Relaxed crystal structures

BaSb2 (P21/m), relaxed in r2SCAN+rVV10:
{"group": "P2_1/m", "cell": {"a": 5.196, "b": 4.391, "c": 9.48, "beta": 101.12}, "sites": [["Ba", "2e", 0.4137, 0.25, 0.2848], ["Sb", "2e", 0.0469, 0.25, 0.6035], ["Sb", "2e", 0.8293, 0.25, 0.0218]]}

BaSbAs (P21/m), relaxed in r2SCAN+rVV10:
{"group": "P2_1/m", "cell": {"a": 4.648, "b": 4.31, "c": 9.852, "beta": 101.68}, "sites": [["Ba", "2e", 0.4126, 0.25, 0.2976], ["As", "2e", 0.0269, 0.25, 0.5683], ["Sb", "2e", 0.7986, 0.25, 0.011]]}

Ba3Sb2As2 (Fdd2), relaxed in r2SCAN+rVV10:
{"group": "Fdd2", "cell": {"a": 16.334, "b": 19.299, "c": 6.487}, "sites": [["Ba", "8a", 0, 0, 0], ["Ba", "16b", 0.0053, 0.3315, 0.0391], ["Sb", "16b", 0.9109, -0.0031, 0.4997], ["As", "16b", 0.8393, 0.079, 0.7718]]}

Ba3LaSb3 (R3c), relaxed in r2SCAN+rVV10:
{"group": "R3c", "cell": {"a": 14.666, "c": 8.697}, "sites": [["La", "6a", 0, 0, 0.15], ["Ba", "18b", 0.884, 0.2609, 0.632], ["Sb", "18b", 0.8438, 0.0378, 0.4282]]}

Ba2AuSb (Fm-3m), relaxed in r2SCAN+rVV10:
{"group": "Fm-3m", "cell": {"a": 8.211}, "sites": [["Ba", "8c", 0.25, 0.25, 0.25], ["Au", "4b", 0.5, 0.5, 0.5], ["Sb", "4a", 0, 0, 0]]}

BaSbAs (Pm), relaxed in r2SCAN+rVV10:
{"group": "Pm", "cell": {"a": 5.031, "b": 4.156, "c": 9.363, "beta": 99.82}, "sites": [["Ba", "1a", 0.415, 0, 0.295], ["Ba", "1b", 0.5846, 0.5, 0.7375], ["Sb", "1a", 0.0359, 0, 0.5954], ["As", "1b", 0.9474, 0.5, 0.4064], ["Sb", "1a", 0.8465, 0, 0.0338], ["As", "1b", 0.1678, 0.5, 0.9895]]}

Ba2Sb3As (Pm), relaxed in r2SCAN+rVV10:
{"group": "Pm", "cell": {"a": 5.26, "b": 4.31, "c": 9.087, "beta": 100.41}, "sites": [["Ba", "1a", 0.413, 0, 0.28], ["Ba", "1b", 0.5576, 0.5, 0.7325], ["Sb", "1a", 0.0195, 0, 0.6127], ["Sb", "1b", 0.9489, 0.5, 0.3949], ["Sb", "1a", 0.8495, 0, 0.0306], ["As", "1b", 0.1323, 0.5, 0.9739]]}

Ba2Sb3As (Pm), relaxed in r2SCAN+rVV10:
{"group": "Pm", "cell": {"a": 4.89, "b": 4.374, "c": 9.716, "beta": 101.56}, "sites": [["Ba", "1a", 0.415, 0, 0.298], ["Ba", "1b", 0.5852, 0.5, 0.7179], ["Sb", "1a", 0.0315, 0, 0.5879], ["As", "1b", 0.9672, 0.5, 0.4213], ["Sb", "1a", 0.8128, 0, 0.0229], ["Sb", "1b", 0.1853, 0.5, 0.9908]]}
